Relaxed structures: Fm-3m ScN(100) on P63mc GaN(10-10)

5 cells of ScN(100) on 3 of GaN(10-10), with [011] along [1-210]; the film is strained by −0.1% and −2.4% in the plane and +0.8% along its normal. The learned potential PET-MAD placed the film on the substrate, for up to three pairs of terminations. DFT then relaxed up to 6 Å on each side of the interface, with the rest of the substrate held and the rest of the film rigid, and the same atoms of each slab alone.

The interface (42 Ga, 92 N and 50 Sc atoms), relaxed in r2SCAN+rVV10:
184
Lattice="3.1824 0 0 0 15.5482 0 0 0 53.76" pbc="T T F"
N 0.001 3.224 6.912
N 0.001 8.407 6.912
N 0.001 13.59 6.912
Ga 3.181 5.015 7.176
Ga 3.181 10.198 7.176
Ga 3.181 15.38 7.176
Ga 1.593 2.605 7.717
Ga 1.593 7.788 7.717
Ga 1.593 12.971 7.717
N 1.591 0.658 7.791
N 1.591 5.841 7.791
N 1.591 11.024 7.791
N 1.592 3.223 9.637
N 1.592 8.406 9.637
N 1.592 13.588 9.637
Ga 1.59 5.163 9.691
Ga 1.59 10.346 9.691
Ga 1.59 15.528 9.691
Ga 0.001 2.606 10.545
Ga 0.001 7.788 10.545
Ga 0.001 12.971 10.545
N 3.181 0.646 10.555
N 3.181 5.829 10.555
N 3.181 11.012 10.555
Ga 0 0 12.393
N 0 3.23 12.393
Ga 0 5.183 12.393
N 0 8.413 12.393
Ga 0 10.365 12.393
N 0 13.596 12.393
N 1.591 0.639 13.312
Ga 1.591 2.591 13.312
N 1.591 5.822 13.312
Ga 1.591 7.774 13.312
N 1.591 11.004 13.312
Ga 1.591 12.957 13.312
Ga 1.591 0 15.149
N 1.591 3.23 15.149
Ga 1.591 5.183 15.149
N 1.591 8.413 15.149
Ga 1.591 10.365 15.149
N 1.591 13.596 15.149
N 0 0.639 16.068
Ga 0 2.591 16.068
N 0 5.822 16.068
Ga 0 7.774 16.068
N 0 11.004 16.068
Ga 0 12.957 16.068
Ga 0 0 17.905
N 0 3.23 17.905
Ga 0 5.183 17.905
N 0 8.413 17.905
Ga 0 10.365 17.905
N 0 13.596 17.905
N 1.591 0.639 18.824
Ga 1.591 2.591 18.824
N 1.591 5.822 18.824
Ga 1.591 7.774 18.824
N 1.591 11.004 18.824
Ga 1.591 12.957 18.824
Ga 1.572 10.332 20.633
N 1.595 13.632 20.643
Ga 1.577 0.052 20.664
N 1.637 3.221 20.699
Ga 1.586 5.18 20.688
N 1.632 8.395 20.657
N 3.155 11.015 21.505
Ga 0.006 12.944 21.466
N 3.164 0.657 21.576
N 3.169 5.792 21.61
Ga 0.051 7.73 21.573
Ga 0.058 2.623 21.657
Ga 3.106 10.359 23.341
N 0.161 8.469 23.363
N 0.031 13.561 23.358
Ga 3.108 15.522 23.402
Ga 3.119 5.261 23.548
N 0.171 3.259 23.572
Ga 1.639 12.769 24.011
N 1.502 0.548 24.273
Ga 1.804 7.871 24.302
N 1.484 10.939 24.258
Ga 1.827 2.423 24.401
N 1.499 5.986 24.351
N 2.318 8.305 26.299
Sc 0.947 0.458 26.433
Sc 0.955 10.016 26.447
N 2.363 2.191 26.46
Sc 0.878 6.613 26.542
N 2.473 14.501 26.711
Sc 0.802 3.701 26.774
N 2.466 5.168 26.85
N 2.514 11.478 26.811
Sc 0.856 12.982 26.857
Sc 2.438 8.321 28.816
N 0.878 9.842 28.846
N 0.865 0.567 28.869
Sc 2.43 2.079 28.891
N 0.844 3.625 28.91
Sc 2.442 5.239 28.932
N 0.86 6.791 28.866
Sc 2.473 11.384 28.923
Sc 2.462 14.579 28.917
N 0.872 12.996 28.952
N 2.449 2.1 31.14
Sc 0.86 6.78 31.141
N 2.453 8.32 31.123
Sc 0.868 9.861 31.142
Sc 0.863 0.55 31.159
Sc 0.856 3.656 31.153
N 2.451 5.213 31.169
N 2.46 11.419 31.167
Sc 0.868 12.982 31.158
N 2.457 14.549 31.162
N 0.864 0.547 33.405
Sc 2.455 2.101 33.405
N 0.864 3.656 33.405
Sc 2.455 5.211 33.405
N 0.864 6.766 33.405
Sc 2.455 8.321 33.405
N 0.864 9.876 33.405
Sc 2.455 11.43 33.405
N 0.864 12.985 33.405
Sc 2.455 14.54 33.405
Sc 0.864 0.547 35.675
N 2.455 2.101 35.675
Sc 0.864 3.656 35.675
N 2.455 5.211 35.675
Sc 0.864 6.766 35.675
N 2.455 8.321 35.675
Sc 0.864 9.876 35.675
N 2.455 11.43 35.675
Sc 0.864 12.985 35.675
N 2.455 14.54 35.675
N 0.864 0.547 37.944
Sc 2.455 2.101 37.944
N 0.864 3.656 37.944
Sc 2.455 5.211 37.944
N 0.864 6.766 37.944
Sc 2.455 8.321 37.944
N 0.864 9.876 37.944
Sc 2.455 11.43 37.944
N 0.864 12.985 37.944
Sc 2.455 14.54 37.944
Sc 0.864 0.547 40.214
N 2.455 2.101 40.214
Sc 0.864 3.656 40.214
N 2.455 5.211 40.214
Sc 0.864 6.766 40.214
N 2.455 8.321 40.214
Sc 0.864 9.876 40.214
N 2.455 11.43 40.214
Sc 0.864 12.985 40.214
N 2.455 14.54 40.214
N 0.864 0.547 42.483
Sc 2.455 2.101 42.483
N 0.864 3.656 42.483
Sc 2.455 5.211 42.483
N 0.864 6.766 42.483
Sc 2.455 8.321 42.483
N 0.864 9.876 42.483
Sc 2.455 11.43 42.483
N 0.864 12.985 42.483
Sc 2.455 14.54 42.483
Sc 0.866 0.546 44.711
N 2.454 2.1 44.727
Sc 0.866 3.656 44.711
N 2.454 5.21 44.727
Sc 0.866 6.766 44.711
N 2.454 8.32 44.727
Sc 0.866 9.875 44.711
N 2.454 11.429 44.727
Sc 0.866 12.985 44.711
N 2.454 14.539 44.727
N 0.865 0.545 46.925
Sc 2.455 2.1 46.9
N 0.865 3.655 46.925
Sc 2.455 5.209 46.9
N 0.865 6.765 46.925
Sc 2.455 8.319 46.9
N 0.865 9.874 46.925
Sc 2.455 11.429 46.9
N 0.865 12.984 46.925
Sc 2.455 14.538 46.9

The strained slab of Fm-3m ScN(100) alone (50 N and 50 Sc atoms), relaxed in r2SCAN+rVV10:
100
Lattice="3.1824 0 0 0 15.5482 0 0 0 33.6" pbc="T T F"
Sc 0.891 0.553 6.671
N 2.483 2.108 6.667
Sc 0.891 3.662 6.671
N 2.483 5.218 6.667
Sc 0.891 6.772 6.671
N 2.482 8.327 6.667
Sc 0.891 9.882 6.671
N 2.482 11.437 6.667
Sc 0.891 12.991 6.671
N 2.483 14.547 6.667
N 0.891 0.553 8.863
Sc 2.482 2.108 8.87
N 0.891 3.663 8.863
Sc 2.482 5.217 8.87
N 0.891 6.772 8.863
Sc 2.482 8.327 8.87
N 0.891 9.882 8.863
Sc 2.482 11.437 8.87
N 0.891 12.992 8.863
Sc 2.482 14.546 8.87
Sc 0.891 0.553 11.126
N 2.482 2.108 11.126
Sc 0.891 3.663 11.126
N 2.482 5.217 11.126
Sc 0.891 6.772 11.126
N 2.482 8.327 11.126
Sc 0.891 9.882 11.126
N 2.482 11.437 11.126
Sc 0.891 12.992 11.127
N 2.482 14.546 11.126
N 0.891 0.553 13.376
Sc 2.482 2.108 13.376
N 0.891 3.663 13.376
Sc 2.482 5.218 13.376
N 0.891 6.772 13.376
Sc 2.482 8.327 13.376
N 0.891 9.882 13.376
Sc 2.482 11.437 13.376
N 0.891 12.992 13.376
Sc 2.482 14.546 13.376
Sc 0.891 0.553 15.645
N 2.482 2.108 15.645
Sc 0.891 3.663 15.645
N 2.482 5.218 15.645
Sc 0.891 6.772 15.645
N 2.482 8.327 15.645
Sc 0.891 9.882 15.645
N 2.482 11.437 15.645
Sc 0.891 12.992 15.645
N 2.482 14.546 15.645
N 0.891 0.553 17.915
Sc 2.482 2.108 17.915
N 0.891 3.663 17.915
Sc 2.482 5.218 17.915
N 0.891 6.772 17.915
Sc 2.482 8.327 17.915
N 0.891 9.882 17.915
Sc 2.482 11.437 17.915
N 0.891 12.992 17.915
Sc 2.482 14.546 17.915
Sc 0.891 0.553 20.184
N 2.482 2.108 20.184
Sc 0.891 3.663 20.184
N 2.482 5.218 20.184
Sc 0.891 6.772 20.184
N 2.482 8.327 20.184
Sc 0.891 9.882 20.184
N 2.482 11.437 20.184
Sc 0.891 12.992 20.184
N 2.482 14.546 20.184
N 0.891 0.553 22.453
Sc 2.482 2.108 22.453
N 0.891 3.663 22.453
Sc 2.482 5.218 22.453
N 0.891 6.772 22.453
Sc 2.482 8.327 22.453
N 0.891 9.882 22.453
Sc 2.482 11.437 22.453
N 0.891 12.992 22.453
Sc 2.482 14.546 22.453
Sc 0.893 0.553 24.681
N 2.482 2.107 24.698
Sc 0.893 3.663 24.681
N 2.482 5.216 24.698
Sc 0.893 6.772 24.681
N 2.482 8.326 24.698
Sc 0.893 9.882 24.681
N 2.482 11.436 24.698
Sc 0.893 12.992 24.681
N 2.482 14.545 24.698
N 0.892 0.552 26.896
Sc 2.482 2.106 26.871
N 0.892 3.661 26.896
Sc 2.482 5.216 26.871
N 0.892 6.771 26.896
Sc 2.482 8.325 26.871
N 0.892 9.881 26.896
Sc 2.482 11.435 26.871
N 0.892 12.99 26.896
Sc 2.482 14.545 26.871
